Relaxed structures from a DFT study of the reaction Ru(C2H5)Cp(CO)2* + O* → Ru(C2H4)Cp(CO)2* + OH* on Ru(10-15) precovered with 5.9 O per nm²

They can include metastable forms and reference structures, such as a clean host or a free molecule. Learned potentials proposed many of the starting structures, and made any amorphous part.

A slab (O10Ru100), relaxed in rev-vdW-DF2 with the first 50 atoms held:
110
Lattice="14.2115 0 0 -6.4626 11.9131 0 0 0 25" pbc="T T F"
Ru 7.378 0.919 6
Ru 6.086 3.301 6
Ru 4.793 5.684 6
Ru 3.501 8.067 6
Ru 2.208 10.449 6
Ru 0.273 0.148 6.134
Ru -1.02 2.53 6.134
Ru -2.312 4.913 6.134
Ru -3.605 7.296 6.134
Ru -4.897 9.678 6.134
Ru 4.793 1.058 6.803
Ru 3.501 3.441 6.803
Ru 2.208 5.824 6.803
Ru 0.916 8.206 6.803
Ru -0.377 10.589 6.803
Ru 11.899 0.287 6.937
Ru 10.607 2.67 6.937
Ru 9.314 5.053 6.937
Ru 8.022 7.435 6.937
Ru 6.729 9.818 6.937
Ru 2.208 1.198 7.607
Ru 0.916 3.581 7.607
Ru -0.377 5.963 7.607
Ru -1.669 8.346 7.607
Ru -2.962 10.729 7.607
Ru 9.314 0.427 7.741
Ru 8.022 2.81 7.741
Ru 6.729 5.192 7.741
Ru 5.437 7.575 7.741
Ru 4.144 9.957 7.741
Ru -0.377 1.338 8.411
Ru -1.669 3.72 8.411
Ru -2.962 6.103 8.411
Ru -4.254 8.485 8.411
Ru -5.547 10.868 8.411
Ru 6.729 0.567 8.544
Ru 5.437 2.949 8.544
Ru 4.144 5.332 8.544
Ru 2.852 7.714 8.544
Ru 1.559 10.097 8.544
Ru 11.25 1.477 9.214
Ru 9.957 3.86 9.214
Ru 8.665 6.242 9.214
Ru 7.372 8.625 9.214
Ru 6.08 11.008 9.214
Ru 4.144 0.706 9.348
Ru 2.852 3.089 9.348
Ru 1.559 5.471 9.348
Ru 0.267 7.854 9.348
Ru -1.026 10.237 9.348
Ru 8.675 1.62 9.999
Ru 7.383 4.005 10.015
Ru 6.084 6.382 10.009
Ru 4.797 8.774 10.017
Ru 3.51 11.156 10.024
Ru 1.547 0.837 10.099
Ru 0.259 3.237 10.143
Ru -1.008 5.605 10.142
Ru -2.332 7.995 10.1
Ru -3.613 10.371 10.149
Ru 6.087 1.746 10.807
Ru 4.771 4.131 10.824
Ru 3.485 6.508 10.795
Ru 2.17 8.895 10.819
Ru 0.885 11.296 10.801
Ru 13.163 0.983 10.948
Ru 11.883 3.369 10.893
Ru 10.589 5.736 10.928
Ru 9.305 8.122 10.912
Ru 7.996 10.495 10.922
Ru 3.524 1.911 11.647
Ru 2.172 4.299 11.638
Ru 0.919 6.635 11.631
Ru 10.611 1.178 11.707
Ru 9.296 3.508 11.738
Ru 7.985 5.887 11.728
Ru 6.734 8.244 11.7
Ru -0.37 9.064 11.651
Ru -1.651 11.436 11.666
Ru 5.398 10.639 11.839
Ru 0.879 2.01 12.343
Ru -0.399 4.404 12.397
Ru -1.728 6.739 12.36
Ru -3.143 9.222 12.425
Ru -4.308 11.493 12.379
Ru 8.011 1.249 12.476
Ru 6.729 3.673 12.458
Ru 5.421 6.034 12.458
Ru 4.127 8.466 12.499
Ru 2.894 10.771 12.5
Ru 11.195 4.615 13.126
Ru 9.899 6.875 13.091
Ru 12.622 2.073 13.222
Ru 8.621 9.403 13.163
O 2.465 1.313 13.29
Ru 5.588 1.408 13.298
O -1.512 8.46 13.256
Ru 0.349 11.037 13.309
Ru 7.314 11.713 13.295
Ru 4.227 3.889 13.371
Ru 2.918 6.23 13.366
Ru 1.623 8.527 13.369
O 4.483 10.148 13.595
O -1.436 3.954 14.056
O 12.91 0.907 14.643
O 4.88 2.476 14.6
O 0.706 9.806 14.599
O 7.797 10.204 14.573
O 3.548 5.009 14.719
O 2.086 7.31 14.726
